Relaxed point defects in Cu3Sn (Pmmn)

Each is one defect in a periodic cell, named by the atoms that it adds and removes. Nearby atoms may have rearranged, and its site needn't be the most stable one. Unless it was free, the lattice is the bulk crystal's, which may come from another functional.

One interstitial H atom (Cu24HSn8), relaxed in r2SCAN with the lattice free:
33
Lattice="-0.0183 10.8213 -9.663 -0.017 21.6434 -9.662 4.2923 16.2324 -14.4859" pbc="T T T"
Cu 3.164 40.513 -27.347
Cu 3.166 36.488 -25.144
Sn 3.125 33.754 -24.946
Cu 3.16 32.417 -22.485
Cu 3.161 35.09 -22.485
Cu 3.175 29.71 -22.441
Cu 1.009 32.393 -21.025
Cu 3.178 25.625 -20.261
Cu 3.179 31.061 -20.261
Sn 3.157 22.932 -20.067
Sn 3.221 28.343 -20.114
Sn 0.999 31.079 -18.596
Cu 0.957 28.343 -18.513
Cu 3.197 21.57 -17.66
Cu 3.196 24.298 -17.659
Cu 3.18 26.995 -17.683
H 1.893 28.335 -17.136
Cu 1.037 21.495 -16.154
Cu 1.037 24.37 -16.154
Cu 1.02 27 -16.175
Cu 3.182 20.198 -15.486
Sn 3.269 17.522 -15.13
Sn 1.045 20.217 -13.733
Sn 1.046 25.649 -13.733
Cu 1.041 17.522 -13.534
Cu 1.018 22.933 -13.54
Cu 3.193 16.153 -12.779
Cu 1.027 13.472 -11.364
Cu 1.034 16.17 -11.313
Cu 1.035 18.873 -11.312
Sn 1.015 14.784 -8.936
Cu 1.081 12.11 -8.592
Cu 1.038 8.042 -6.509

One interstitial F atom (Cu48FSn16), relaxed in r2SCAN with the lattice free:
65
Lattice="-8.6561 -5.4858 -0.0001 -8.6561 5.4858 -0.0001 -0.0003 5.4858 -9.6231" pbc="T T T"
Sn -11.949 4.143 -8.876
Sn -7.492 4.142 -8.875
Sn -3.293 4.091 -8.875
Sn -7.492 9.577 -8.875
Cu -11.904 6.86 -8.693
Cu -7.537 6.86 -8.693
Cu -7.593 1.374 -8.632
Cu -3.192 6.86 -8.633
Cu -9.721 2.962 -8.132
Cu -1.065 5.272 -8.132
Cu -14.029 2.701 -7.963
Cu -5.412 2.701 -7.962
Cu -14.068 5.532 -7.962
Cu -5.373 5.532 -7.963
Cu -9.721 5.558 -8.009
Cu -9.721 8.161 -8.009
Cu -7.545 -0.056 -6.478
Cu -3.22 2.736 -6.496
Cu -11.897 2.803 -6.477
Cu -7.545 2.804 -6.478
Cu -3.241 5.431 -6.477
Cu -11.877 5.498 -6.496
Cu -7.565 5.498 -6.497
Cu -7.565 8.222 -6.497
Sn -9.722 1.374 -6.122
Cu -9.72 -1.364 -5.816
Cu -14.049 4.117 -5.802
Cu -9.72 4.112 -5.816
Cu -5.393 4.117 -5.802
Sn -14.06 1.374 -5.594
Sn -5.383 1.374 -5.593
Sn -9.721 6.86 -5.603
Sn -7.566 -1.355 -4.092
Sn -11.875 4.102 -4.092
Sn -7.566 4.103 -4.092
Sn -3.219 4.131 -4.092
F -9.703 1.374 -3.972
Cu -3.244 1.374 -3.88
Cu -7.542 6.86 -3.88
Cu -12.115 1.374 -3.78
Cu -7.322 1.374 -3.773
Cu -9.721 -2.853 -3.158
Cu -14.107 -0.031 -3.167
Cu -5.333 -0.034 -3.167
Cu -14.107 2.779 -3.167
Cu -5.333 2.781 -3.167
Cu -9.721 5.601 -3.158
Cu -9.722 -0.417 -2.924
Cu -9.722 3.165 -2.924
Cu -7.579 -2.719 -1.683
Cu -11.912 -0.019 -1.657
Cu -7.529 -0.022 -1.654
Cu -3.206 -0.02 -1.683
Cu -11.912 2.767 -1.657
Cu -7.529 2.77 -1.654
Cu -3.206 2.768 -1.683
Cu -7.579 5.467 -1.683
Cu -14.048 -1.369 -0.987
Cu -5.392 -1.369 -0.987
Cu -9.72 -1.412 -0.786
Sn -14.077 1.374 -0.787
Sn -9.72 1.374 -0.82
Sn -5.364 1.374 -0.789
Cu -9.72 4.16 -0.786
Sn -9.721 -4.112 -0.749

One interstitial C atom (CCu48Sn16), relaxed in r2SCAN with the lattice free:
65
Lattice="-8.5247 -5.4949 0 -8.5247 5.4949 0 0 5.495 -9.7413" pbc="T T T"
Sn -11.766 4.133 -9.001
Sn -7.388 4.133 -9.001
Sn -3.241 4.123 -9.001
Sn -7.388 9.618 -9.001
Cu -11.726 6.876 -8.792
Cu -7.428 6.876 -8.792
Cu -7.476 1.381 -8.67
Cu -3.153 6.876 -8.67
Cu -9.577 -0.142 -8.185
Cu -9.577 2.904 -8.185
Cu -9.577 5.562 -8.09
Cu -9.577 8.189 -8.09
Cu -13.842 2.707 -8.041
Cu -5.312 2.707 -8.041
Cu -13.837 5.55 -8.041
Cu -5.317 5.55 -8.041
Cu -7.435 -0.128 -6.606
Cu -3.195 2.718 -6.581
Cu -11.719 2.89 -6.606
Cu -7.435 2.89 -6.606
Cu -3.194 5.367 -6.606
Cu -11.72 5.538 -6.581
Cu -7.434 5.538 -6.581
Cu -7.434 8.213 -6.581
Sn -9.577 1.381 -6.086
Cu -9.577 -1.416 -5.932
Cu -13.839 4.128 -5.882
Cu -5.315 4.128 -5.882
Cu -9.577 4.177 -5.932
Sn -13.758 1.381 -5.606
Sn -5.396 1.381 -5.606
Sn -9.577 6.876 -5.639
Sn -7.443 -1.392 -4.166
Sn -3.186 4.103 -4.166
Sn -11.711 4.154 -4.166
Sn -7.443 4.154 -4.166
C -9.577 1.381 -3.952
Cu -3.215 1.381 -3.921
Cu -7.414 6.876 -3.921
Cu -11.551 1.381 -3.708
Cu -7.603 1.381 -3.708
Cu -9.577 -2.831 -3.168
Cu -13.788 0.04 -3.209
Cu -5.366 0.04 -3.209
Cu -13.788 2.721 -3.209
Cu -5.366 2.721 -3.209
Cu -9.577 5.593 -3.168
Cu -9.577 -0.31 -3.038
Cu -9.577 3.071 -3.037
Cu -7.445 -2.708 -1.749
Cu -3.185 -0.025 -1.749
Cu -3.185 2.787 -1.749
Cu -7.445 5.47 -1.749
Cu -11.719 -0.052 -1.615
Cu -7.435 -0.052 -1.615
Cu -11.719 2.813 -1.615
Cu -7.435 2.813 -1.615
Cu -13.839 -1.367 -1.057
Cu -5.315 -1.367 -1.057
Cu -9.577 -1.417 -0.854
Cu -9.577 4.179 -0.854
Sn -13.88 1.381 -0.775
Sn -9.577 1.381 -0.761
Sn -5.274 1.381 -0.775
Sn -9.577 -4.114 -0.744

One interstitial B atom (BCu48Sn16), relaxed in r2SCAN with the lattice free:
65
Lattice="-8.6185 -5.4754 0.0348 -8.6185 5.4754 0.0348 0.0399 5.4755 -9.6417" pbc="T T T"
Sn -11.834 4.105 -8.857
Sn -7.521 4.1 -8.863
Sn -3.215 4.104 -8.891
Sn -7.521 9.584 -8.863
Cu -7.521 1.367 -8.652
Cu -3.195 6.842 -8.715
Cu -7.544 6.842 -8.59
Cu -11.907 6.842 -8.449
Cu -9.675 0.002 -7.973
Cu -13.989 2.69 -7.967
Cu -9.675 2.732 -7.973
Cu -5.383 2.756 -7.969
Cu -5.371 5.519 -8.002
Cu -9.671 5.442 -7.895
Cu -14.002 5.453 -7.934
Cu -9.671 8.243 -7.895
Cu -7.516 0 -6.46
Cu -11.841 2.723 -6.48
Cu -7.516 2.734 -6.46
Cu -3.193 2.831 -6.454
Cu -7.511 5.451 -6.483
Cu -3.222 5.486 -6.515
Cu -7.511 8.234 -6.483
Cu -11.811 5.378 -6.419
Cu -13.968 4.082 -5.782
Cu -5.35 4.128 -5.817
Cu -9.666 -1.349 -5.727
Cu -9.666 4.083 -5.727
Sn -9.691 1.367 -5.635
Sn -5.31 1.367 -5.619
Sn -9.674 6.842 -5.557
Sn -13.998 1.367 -5.536
Sn -7.487 -1.437 -4.112
Sn -3.222 4.109 -4.071
Sn -7.487 4.17 -4.112
Cu -7.443 1.367 -4.004
Sn -11.84 4.1 -4.037
Cu -3.206 1.367 -3.851
Cu -11.812 1.367 -3.84
Cu -7.528 6.842 -3.836
Cu -9.681 -0.066 -3.179
Cu -5.344 -0.008 -3.17
Cu -5.344 2.742 -3.17
Cu -9.681 2.8 -3.179
Cu -9.675 -2.754 -3.133
Cu -13.988 0.034 -3.096
Cu -13.988 2.7 -3.096
Cu -9.675 5.488 -3.133
B -8.526 1.367 -2.318
Cu -7.482 -0.219 -1.701
Cu -11.866 -0.05 -1.668
Cu -3.231 -0.009 -1.668
Cu -3.231 2.742 -1.668
Cu -11.866 2.783 -1.668
Cu -7.482 2.953 -1.701
Cu -7.537 -2.775 -1.638
Cu -7.537 5.508 -1.638
Cu -13.996 -1.358 -0.913
Cu -9.711 -1.386 -0.921
Cu -5.377 -1.384 -0.948
Cu -9.711 4.12 -0.921
Sn -5.426 1.367 -0.784
Sn -9.702 -4.109 -0.746
Sn -13.983 1.367 -0.686
Sn -9.904 1.367 -0.52

One interstitial Zn atom (Cu48Sn16Zn), relaxed in r2SCAN with the lattice free:
65
Lattice="-8.5248 -5.5948 -0.0092 -8.5247 5.5948 0.0092 0 5.5776 -9.671" pbc="T T T"
Cu -11.719 7.123 -9.37
Sn -11.719 4.201 -9.293
Sn -7.468 4.208 -8.978
Sn -7.445 9.803 -8.969
Sn -3.194 4.264 -8.93
Cu -3.194 7.017 -8.861
Cu -7.474 1.429 -8.712
Cu -7.44 7.024 -8.703
Cu -9.589 0.069 -8.083
Cu -5.238 2.739 -8.068
Cu -13.777 5.609 -8.067
Cu -9.661 5.609 -8.067
Cu -5.325 5.664 -8.074
Cu -9.676 8.334 -8.059
Cu -13.772 2.856 -8.036
Cu -9.666 2.856 -8.036
Cu -11.719 6.794 -7.113
Cu -11.719 4.575 -6.843
Cu -7.414 -0.016 -6.625
Cu -7.429 2.857 -6.615
Cu -7.5 5.579 -6.616
Cu -7.484 8.452 -6.605
Cu -11.719 2.352 -6.532
Cu -3.194 5.618 -6.536
Cu -3.194 3.287 -6.349
Cu -9.515 -1.333 -5.902
Cu -5.399 4.262 -5.892
Cu -13.935 4.185 -5.827
Cu -9.503 4.185 -5.827
Sn -13.957 1.398 -5.666
Sn -9.481 1.398 -5.666
Sn -5.341 1.423 -5.658
Sn -9.573 7.017 -5.649
Sn -7.492 -1.37 -4.157
Sn -11.719 4.268 -4.244
Sn -7.422 4.224 -4.148
Cu -3.194 1.442 -3.964
Cu -11.719 1.466 -4.027
Sn -3.194 4.284 -3.992
Cu -7.436 1.432 -3.872
Cu -7.478 7.027 -3.863
Cu -9.593 -2.855 -3.264
Cu -13.874 0.132 -3.264
Cu -9.565 0.132 -3.264
Cu -5.321 2.74 -3.255
Cu -13.86 2.866 -3.254
Cu -9.578 2.866 -3.254
Cu -5.298 0.016 -3.249
Cu -9.616 5.611 -3.24
Zn -11.719 2.899 -1.851
Cu -7.469 -2.696 -1.765
Cu -7.403 -0.056 -1.78
Cu -11.719 0.173 -1.831
Cu -3.194 2.712 -1.79
Cu -7.444 2.899 -1.756
Cu -7.511 5.539 -1.771
Cu -3.194 0.011 -1.748
Cu -13.87 -1.365 -1.191
Cu -9.569 -1.365 -1.191
Cu -5.312 -1.371 -1.019
Cu -9.601 4.224 -1.009
Sn -14.007 1.404 -0.872
Sn -9.431 1.404 -0.872
Sn -9.556 -4.166 -0.84
Sn -5.357 1.429 -0.831

One interstitial Cl atom (ClCu48Sn16), relaxed in r2SCAN with the lattice free:
65
Lattice="-8.7268 -5.5005 -0.0065 -8.7268 5.5005 -0.0064 -0.0074 5.5005 -9.67" pbc="T T T"
Sn -11.979 4.104 -8.914
Sn -7.63 4.11 -8.872
Sn -3.252 4.161 -8.908
Sn -7.63 9.655 -8.872
Cu -3.302 6.883 -8.743
Cu -7.734 1.382 -8.523
Cu -7.549 6.883 -8.456
Cu -12.013 6.883 -8.24
Cu -9.832 0.03 -7.973
Cu -14.163 2.744 -8.001
Cu -9.832 2.734 -7.973
Cu -5.455 2.766 -8.022
Cu -14.182 5.498 -8.029
Cu -9.787 5.498 -8.029
Cu -5.436 5.521 -7.994
Cu -9.787 8.268 -8.029
Cu -11.994 2.698 -6.555
Cu -7.634 -0.001 -6.456
Cu -7.634 2.766 -6.456
Cu -3.269 2.933 -6.471
Cu -11.995 5.332 -6.478
Cu -3.267 5.567 -6.549
Cu -7.626 5.472 -6.444
Cu -7.626 8.293 -6.444
Cu -9.789 -1.36 -5.821
Cu -14.202 4.131 -5.84
Cu -9.789 4.124 -5.821
Cu -5.475 4.134 -5.833
Sn -9.857 6.883 -5.668
Sn -14.162 1.382 -5.583
Sn -9.81 1.382 -5.552
Sn -5.431 1.382 -5.637
Sn -12.003 4.121 -4.211
Sn -3.276 4.144 -4.204
Sn -7.629 -1.383 -4.133
Sn -7.629 4.147 -4.133
Cu -3.285 1.382 -3.952
Cu -7.676 6.883 -3.979
Cu -11.998 1.382 -3.884
Cu -7.587 1.382 -3.806
Cu -9.894 -2.746 -3.191
Cu -9.772 -0.004 -3.159
Cu -5.396 -0.017 -3.177
Cu -9.772 2.768 -3.159
Cu -5.396 2.781 -3.177
Cu -9.894 5.51 -3.191
Cu -14.215 0.04 -3.123
Cu -14.215 2.724 -3.123
Cu -12.01 -0.542 -1.9
Cu -12.01 3.306 -1.9
Cu -7.766 -2.777 -1.798
Cu -7.501 -0.269 -1.776
Cu -7.501 3.034 -1.776
Cu -7.766 5.541 -1.798
Cu -3.296 0.163 -1.658
Cu -3.296 2.601 -1.658
Cu -9.763 -1.369 -0.938
Cu -5.454 -1.403 -0.883
Cu -14.18 -1.333 -0.89
Cu -9.763 4.134 -0.938
Cl -11.807 1.382 -0.836
Sn -9.231 1.382 -0.789
Sn -5.561 1.382 -0.771
Sn -9.811 -4.118 -0.729
Sn -14.535 1.382 -0.704
